Relaxed structures: P4/mbm Nb3Si2(110) on P63/mmc Er(0001)

2 cells of Nb3Si2(110) on 6 of Er(0001), with [001] along [11-20]; the film is strained by +2.0% and −2.4% in the plane and +0.4% along its normal. The learned potential PET-MAD placed the film on the substrate, for up to three pairs of terminations. DFT then relaxed up to 6 Å on each side of the interface, with the rest of the substrate held and the rest of the film rigid, and the same atoms of each slab alone.

The interface (30 Er, 36 Nb and 24 Si atoms), relaxed in r2SCAN+rVV10:
90
Lattice="3.5685 0 0 0 18.5423 0 0 0 40.32" pbc="T T F"
Er 1.785 1.017 6.95
Er 0.001 4.107 6.95
Er 1.785 7.197 6.95
Er 0.001 10.288 6.95
Er 1.785 13.378 6.95
Er 0.001 16.469 6.95
Er 0.001 2.058 9.723
Er 1.785 5.148 9.723
Er 0.001 8.238 9.723
Er 1.785 11.329 9.723
Er 0.001 14.419 9.723
Er 1.785 17.509 9.723
Er 1.784 1.03 12.611
Er 0 4.12 12.611
Er 1.784 7.211 12.611
Er 0 10.301 12.611
Er 1.784 13.392 12.611
Er 0 16.482 12.611
Er 1.829 5.112 15.318
Er 3.37 8.277 15.307
Er 3.523 14.385 15.319
Er 1.984 17.551 15.305
Er 0.291 2.062 15.672
Er 1.494 11.335 15.679
Er 0.937 6.821 18.052
Er 0.875 16.089 18.052
Er 2.653 0.395 18.586
Er 2.695 3.971 18.559
Er 2.728 9.668 18.586
Er 2.686 13.24 18.56
Si 0.882 2.197 19.949
Si 0.93 11.468 19.95
Nb 2.702 6.84 20.643
Nb 2.678 16.111 20.643
Nb 0.906 4.578 21.143
Nb 0.906 13.849 21.144
Nb 0.926 9.101 21.158
Nb 0.886 18.372 21.158
Nb 2.677 2.206 21.913
Nb 2.703 11.477 21.914
Si 0.913 6.838 22.421
Si 0.898 16.109 22.421
Si 0.898 1.023 23.544
Si 0.901 3.392 23.54
Si 0.913 10.294 23.544
Si 0.911 12.663 23.54
Nb 2.69 5.236 23.613
Nb 2.695 8.448 23.613
Nb 2.69 14.507 23.613
Nb 2.685 17.719 23.613
Si 0.907 6.841 24.794
Si 0.904 16.112 24.794
Nb 2.687 2.208 25.216
Nb 2.694 11.479 25.216
Nb 0.905 4.524 25.954
Nb 0.907 9.159 25.951
Nb 0.905 13.795 25.954
Nb 0.907 18.431 25.951
Nb 2.69 6.842 26.692
Nb 2.69 16.113 26.692
Si 0.906 2.206 27.128
Si 0.906 11.477 27.128
Nb 2.69 0.62 28.336
Nb 2.69 3.792 28.339
Si 0.906 5.674 28.338
Si 0.905 8.011 28.337
Nb 2.69 9.891 28.336
Nb 2.69 13.063 28.339
Si 0.906 14.945 28.338
Si 0.905 17.282 28.337
Si 0.905 2.206 29.539
Si 0.905 11.477 29.539
Nb 2.69 6.845 29.938
Nb 2.69 16.117 29.938
Nb 0.905 4.526 30.703
Nb 0.903 9.158 30.703
Nb 0.905 13.797 30.703
Nb 0.903 18.43 30.703
Nb 2.689 2.205 31.479
Nb 2.689 11.476 31.479
Si 0.905 6.841 31.975
Si 0.905 16.112 31.975
Nb 2.69 5.194 32.801
Nb 2.689 8.489 32.801
Nb 2.69 14.465 32.801
Nb 2.689 17.76 32.801
Si 0.905 1.033 33.193
Si 0.906 3.382 33.193
Si 0.905 10.304 33.193
Si 0.906 12.653 33.193

The strained slab of P4/mbm Nb3Si2(110) alone (36 Nb and 24 Si atoms), relaxed in r2SCAN+rVV10:
60
Lattice="3.5685 0 0 0 18.5423 0 0 0 26.88" pbc="T T F"
Si 0.906 2.237 6.858
Si 0.906 11.509 6.858
Nb 2.691 6.874 7.482
Nb 2.691 16.145 7.482
Nb 0.907 4.591 7.926
Nb 0.907 9.155 7.926
Nb 0.907 13.862 7.926
Nb 0.907 18.426 7.926
Nb 2.691 2.239 8.797
Nb 2.691 11.511 8.797
Si 0.907 6.873 9.191
Si 0.907 16.144 9.191
Si 0.907 1.042 10.343
Si 0.907 3.435 10.345
Si 0.907 10.313 10.343
Si 0.907 12.706 10.345
Nb 2.691 5.279 10.407
Nb 2.691 8.469 10.405
Nb 2.691 14.55 10.407
Nb 2.691 17.74 10.405
Si 0.907 6.874 11.576
Si 0.907 16.145 11.576
Nb 2.691 2.238 12.024
Nb 2.691 11.509 12.024
Nb 0.908 9.192 12.749
Nb 0.908 18.463 12.749
Nb 0.905 4.556 12.751
Nb 0.905 13.828 12.751
Nb 2.691 6.875 13.49
Nb 2.691 16.146 13.49
Si 0.907 2.239 13.925
Si 0.907 11.51 13.925
Nb 2.691 0.652 15.134
Nb 2.691 3.825 15.136
Si 0.907 5.706 15.135
Si 0.906 8.043 15.135
Nb 2.691 9.923 15.134
Nb 2.691 13.096 15.136
Si 0.907 14.977 15.135
Si 0.906 17.314 15.135
Si 0.906 2.239 16.337
Si 0.906 11.51 16.337
Nb 2.691 6.878 16.736
Nb 2.691 16.149 16.736
Nb 0.906 4.558 17.501
Nb 0.904 9.191 17.5
Nb 0.906 13.829 17.501
Nb 0.904 18.462 17.5
Nb 2.69 2.237 18.277
Nb 2.69 11.508 18.277
Si 0.906 6.873 18.773
Si 0.906 16.145 18.773
Nb 2.691 5.227 19.598
Nb 2.69 8.521 19.599
Nb 2.691 14.498 19.598
Nb 2.69 17.793 19.599
Si 0.906 1.065 19.991
Si 0.907 3.414 19.99
Si 0.906 10.337 19.991
Si 0.907 12.685 19.99

The interface (30 Er, 36 Nb and 24 Si atoms), relaxed in r2SCAN+rVV10:
90
Lattice="3.5685 0 0 0 18.5423 0 0 0 40.32" pbc="T T F"
Er 1.785 1.017 6.77
Er 0.001 4.107 6.77
Er 1.785 7.197 6.77
Er 0.001 10.288 6.77
Er 1.785 13.378 6.77
Er 0.001 16.469 6.77
Er 0.001 2.058 9.543
Er 1.785 5.148 9.543
Er 0.001 8.238 9.543
Er 1.785 11.329 9.543
Er 0.001 14.419 9.543
Er 1.785 17.509 9.543
Er 1.784 1.03 12.431
Er 0 4.12 12.431
Er 1.784 7.211 12.431
Er 0 10.301 12.431
Er 1.784 13.392 12.431
Er 0 16.482 12.431
Er 1.964 5.197 15.143
Er 3.388 14.468 15.142
Er 0.12 1.998 15.169
Er 1.666 11.269 15.169
Er 3.508 8.223 15.316
Er 1.845 17.494 15.316
Er 0.577 3.868 17.789
Er 1.2 13.138 17.789
Er 2.572 0.995 18.366
Er 1.121 6.982 18.411
Er 2.775 10.266 18.367
Er 0.658 16.252 18.411
Si 0.844 2.372 20.239
Si 0.934 11.643 20.239
Si 0.837 0.03 20.353
Si 0.942 9.301 20.353
Nb 2.642 4.23 20.477
Nb 2.705 13.501 20.477
Nb 2.706 7.512 20.764
Nb 2.641 16.783 20.764
Si 0.893 5.813 21.454
Si 0.885 15.084 21.454
Nb 2.645 1.238 22.042
Nb 2.702 10.509 22.042
Nb 0.876 3.515 22.696
Nb 0.903 12.787 22.696
Nb 0.908 8.14 22.778
Nb 0.871 17.411 22.778
Nb 2.675 5.787 23.497
Nb 2.672 15.058 23.497
Si 0.877 1.201 23.919
Si 0.901 10.472 23.919
Nb 2.673 2.761 25.13
Si 0.89 4.642 25.13
Si 0.888 6.979 25.129
Nb 2.673 8.859 25.128
Nb 2.673 12.032 25.13
Si 0.89 13.914 25.13
Si 0.888 16.25 25.129
Nb 2.673 18.131 25.128
Si 0.889 1.174 26.339
Si 0.889 10.445 26.339
Nb 2.673 5.811 26.774
Nb 2.673 15.082 26.774
Nb 0.891 3.492 27.513
Nb 0.888 8.128 27.515
Nb 0.891 12.763 27.513
Nb 0.888 17.399 27.515
Nb 2.673 1.175 28.232
Nb 2.673 10.446 28.232
Si 0.89 5.81 28.664
Si 0.89 15.081 28.664
Nb 2.674 4.23 29.837
Nb 2.676 7.392 29.838
Nb 2.674 13.501 29.837
Nb 2.676 16.663 29.838
Si 0.889 2.371 29.904
Si 0.89 9.25 29.906
Si 0.889 11.642 29.904
Si 0.89 18.521 29.906
Si 0.89 5.808 31.028
Si 0.89 15.079 31.028
Nb 2.673 1.178 31.432
Nb 2.673 10.449 31.432
Nb 0.889 3.533 32.3
Nb 0.89 8.085 32.297
Nb 0.889 12.804 32.3
Nb 0.89 17.356 32.297
Nb 2.676 5.809 32.773
Nb 2.676 15.08 32.773
Si 0.881 1.174 33.374
Si 0.881 10.445 33.374

The strained slab of P4/mbm Nb3Si2(110) alone (36 Nb and 24 Si atoms), relaxed in r2SCAN+rVV10:
60
Lattice="3.5685 0 0 0 18.5423 0 0 0 26.88" pbc="T T F"
Si 0.891 0.028 6.871
Si 0.891 2.33 6.871
Si 0.891 9.299 6.871
Si 0.891 11.602 6.871
Nb 2.675 4.136 7.302
Nb 2.675 7.494 7.302
Nb 2.675 13.407 7.302
Nb 2.675 16.765 7.302
Si 0.891 5.815 8.086
Si 0.891 15.086 8.086
Nb 2.675 1.179 8.645
Nb 2.675 10.45 8.645
Nb 0.891 3.505 9.347
Nb 0.891 8.125 9.347
Nb 0.891 12.776 9.347
Nb 0.891 17.396 9.347
Nb 2.675 5.815 10.142
Nb 2.675 15.086 10.142
Si 0.891 1.179 10.522
Si 0.891 10.45 10.522
Nb 2.675 2.765 11.747
Si 0.891 4.647 11.746
Si 0.89 6.983 11.745
Nb 2.675 8.864 11.744
Nb 2.675 12.036 11.747
Si 0.891 13.918 11.746
Si 0.89 16.255 11.745
Nb 2.675 18.135 11.744
Si 0.891 1.178 12.955
Si 0.891 10.449 12.955
Nb 2.675 5.815 13.391
Nb 2.675 15.086 13.391
Nb 0.893 3.497 14.129
Nb 0.89 8.132 14.131
Nb 0.893 12.768 14.129
Nb 0.89 17.403 14.131
Nb 2.675 1.179 14.848
Nb 2.675 10.45 14.848
Si 0.892 5.814 15.28
Si 0.892 15.085 15.28
Si 0.891 2.375 16.521
Nb 2.676 4.234 16.453
Nb 2.678 7.396 16.454
Si 0.892 9.255 16.522
Si 0.891 11.647 16.521
Nb 2.676 13.505 16.453
Nb 2.678 16.668 16.454
Si 0.892 18.526 16.522
Si 0.892 5.813 17.644
Si 0.892 15.084 17.644
Nb 2.675 1.182 18.048
Nb 2.675 10.453 18.048
Nb 0.891 3.537 18.916
Nb 0.892 8.089 18.913
Nb 0.891 12.808 18.916
Nb 0.892 17.36 18.913
Nb 2.678 5.813 19.39
Nb 2.678 15.084 19.39
Si 0.882 1.178 19.99
Si 0.882 10.45 19.99

The interface (30 Er, 36 Nb and 24 Si atoms), relaxed in r2SCAN+rVV10:
90
Lattice="3.5685 0 0 0 18.5423 0 0 0 40.96" pbc="T T F"
Er 1.785 1.017 6.743
Er 0.001 4.107 6.743
Er 1.785 7.197 6.743
Er 0.001 10.288 6.743
Er 1.785 13.378 6.743
Er 0.001 16.469 6.743
Er 0.001 2.058 9.516
Er 1.785 5.148 9.516
Er 0.001 8.238 9.516
Er 1.785 11.329 9.516
Er 0.001 14.419 9.516
Er 1.785 17.509 9.516
Er 1.784 1.03 12.404
Er 0 4.12 12.404
Er 1.784 7.211 12.404
Er 0 10.301 12.404
Er 1.784 13.392 12.404
Er 0 16.482 12.404
Er 3.308 2.085 14.956
Er 2.048 11.357 14.955
Er 0.233 8.315 15.17
Er 1.554 17.585 15.17
Er 1.742 5.039 15.618
Er 0.043 14.309 15.62
Er 1.112 1.524 17.791
Er 0.682 10.796 17.791
Er 2.462 7.587 18.059
Er 2.901 16.858 18.058
Er 0.751 4.714 19.654
Er 1.044 13.986 19.653
Si 2.807 1.137 19.928
Si 2.556 10.408 19.928
Nb 0.796 8.416 20.303
Nb 0.999 17.687 20.303
Si 2.589 6.608 20.946
Si 2.775 15.879 20.946
Nb 0.959 2.098 21.715
Nb 0.836 11.369 21.715
Nb 2.654 4.363 22.296
Nb 2.616 9.023 22.291
Nb 2.71 13.634 22.296
Nb 2.747 18.294 22.291
Nb 0.855 6.621 23.02
Nb 0.94 15.892 23.02
Si 2.719 2.06 23.518
Si 2.645 11.331 23.518
Nb 0.919 0.445 24.724
Nb 0.903 3.637 24.746
Si 2.673 5.494 24.683
Si 2.659 7.85 24.662
Nb 0.876 9.716 24.724
Nb 0.892 12.908 24.746
Si 2.69 14.765 24.683
Si 2.704 17.121 24.662
Si 2.682 2.032 25.902
Si 2.682 11.303 25.902
Nb 0.897 6.669 26.337
Nb 0.897 15.94 26.337
Nb 2.683 4.351 27.076
Nb 2.681 8.986 27.078
Nb 2.683 13.622 27.076
Nb 2.681 18.258 27.078
Nb 0.897 2.033 27.816
Nb 0.897 11.304 27.816
Si 2.682 6.669 28.252
Si 2.682 15.94 28.252
Nb 0.898 5.069 29.405
Nb 0.898 8.256 29.41
Nb 0.898 14.34 29.405
Nb 0.898 17.527 29.41
Si 2.683 0.874 29.451
Si 2.681 3.219 29.485
Si 2.683 10.145 29.451
Si 2.681 12.49 29.485
Si 2.682 6.619 30.609
Si 2.682 15.89 30.609
Nb 0.898 2.066 31.106
Nb 0.898 11.337 31.106
Nb 2.681 8.959 31.768
Nb 2.681 18.23 31.768
Nb 2.682 4.323 31.884
Nb 2.682 13.594 31.884
Nb 0.899 6.63 32.408
Nb 0.899 15.901 32.408
Si 2.683 2.027 33.147
Si 2.683 11.299 33.147
Nb 0.899 0.193 33.893
Nb 0.899 9.464 33.893
Si 2.684 7.582 34.075
Si 2.684 16.854 34.075

The strained slab of P4/mbm Nb3Si2(110) alone (36 Nb and 24 Si atoms), relaxed in r2SCAN+rVV10:
60
Lattice="3.5685 0 0 0 18.5423 0 0 0 28" pbc="T T F"
Si 2.683 1.125 6.975
Si 2.683 10.396 6.975
Nb 0.899 8.506 7.179
Nb 0.899 17.777 7.179
Si 2.683 6.697 7.895
Si 2.683 15.969 7.895
Nb 0.898 2.124 8.666
Nb 0.898 11.395 8.666
Nb 2.683 4.409 9.146
Nb 2.683 13.68 9.146
Nb 2.683 9.03 9.292
Nb 2.683 18.301 9.292
Nb 0.899 6.623 9.957
Nb 0.899 15.894 9.957
Si 2.683 2.099 10.441
Si 2.683 11.37 10.441
Nb 0.898 0.444 11.643
Si 2.683 5.473 11.588
Si 2.683 7.836 11.612
Nb 0.898 9.715 11.643
Si 2.683 14.745 11.588
Si 2.683 17.107 11.612
Nb 0.899 3.625 11.661
Nb 0.899 12.896 11.661
Si 2.683 2.028 12.826
Si 2.683 11.3 12.826
Nb 0.898 6.665 13.261
Nb 0.898 15.937 13.261
Nb 2.684 4.347 14
Nb 2.681 8.982 14.002
Nb 2.684 13.618 14
Nb 2.681 18.254 14.002
Nb 0.898 2.03 14.74
Nb 0.898 11.301 14.74
Si 2.683 6.665 15.176
Si 2.683 15.936 15.176
Nb 0.899 5.065 16.329
Nb 0.899 8.252 16.334
Nb 0.899 14.336 16.329
Nb 0.899 17.524 16.334
Si 2.684 0.87 16.375
Si 2.682 3.215 16.409
Si 2.684 10.141 16.375
Si 2.682 12.486 16.409
Si 2.683 6.615 17.533
Si 2.683 15.886 17.533
Nb 0.899 2.062 18.03
Nb 0.899 11.334 18.03
Nb 2.682 8.955 18.691
Nb 2.682 18.226 18.691
Nb 2.682 4.319 18.808
Nb 2.682 13.591 18.808
Nb 0.9 6.626 19.332
Nb 0.9 15.897 19.332
Si 2.684 2.023 20.071
Si 2.684 11.295 20.071
Nb 0.9 0.189 20.817
Nb 0.9 9.46 20.817
Si 2.685 7.579 20.998
Si 2.685 16.85 20.998
